Relaxed crystal structures

MgSiO3 (P21), relaxed in SCAN:
{"group": "P2_1", "cell": {"a": 5.636, "b": 4.787, "c": 5.635, "beta": 117.28}, "sites": [["Mg", "2a", 0.3293, 0, 0.8028], ["Si", "2a", 0.0236, 0.4896, 0.8548], ["O", "2a", 0.3199, 0.3755, 0.9334], ["O", "2a", 0.8095, 0.4348, 0.5615], ["O", "2a", 0.0701, 0.8299, 0.9355]]}

MgSiO3 (P21), relaxed in r2SCAN:
{"group": "P2_1", "cell": {"a": 5.654, "b": 4.794, "c": 5.651, "beta": 117.33}, "sites": [["Mg", "2a", 0.3289, 0, 0.8019], ["Si", "2a", 0.0237, 0.4895, 0.855], ["O", "2a", 0.3198, 0.3768, 0.9321], ["O", "2a", 0.8091, 0.4334, 0.5622], ["O", "2a", 0.068, 0.8302, 0.9343]]}

MgSiO3 (C2/c), relaxed in r2SCAN:
{"group": "C2/c", "cell": {"a": 12.155, "b": 6.102, "c": 9.913, "beta": 109.81}, "sites": [["Mg", "8f", 0.1339, 0.2532, 0.5116], ["Mg", "4c", 0.25, 0.25, 0], ["Si", "8f", 0.1203, 0.4611, 0.2313], ["Si", "4e", 0, 0.8876, 0.25], ["O", "8f", 0.1462, 0.3953, 0.0904], ["O", "8f", 0.2177, 0.4231, 0.3864], ["O", "8f", 0.0883, 0.7246, 0.1959], ["O", "8f", 0.0882, 0.9938, 0.3916], ["O", "4e", 0, 0.3657, 0.25]]}

MgSiO3 (Pmma), relaxed in r2SCAN:
{"group": "Pmma", "cell": {"a": 8.567, "b": 2.861, "c": 4.516}, "sites": [["Mg", "2c", 0, 0, 0.5], ["Si", "2f", 0.25, 0.5, 0.0689], ["O", "2e", 0.25, 0, 0.864], ["O", "4j", 0.0965, 0.5, 0.2695]]}
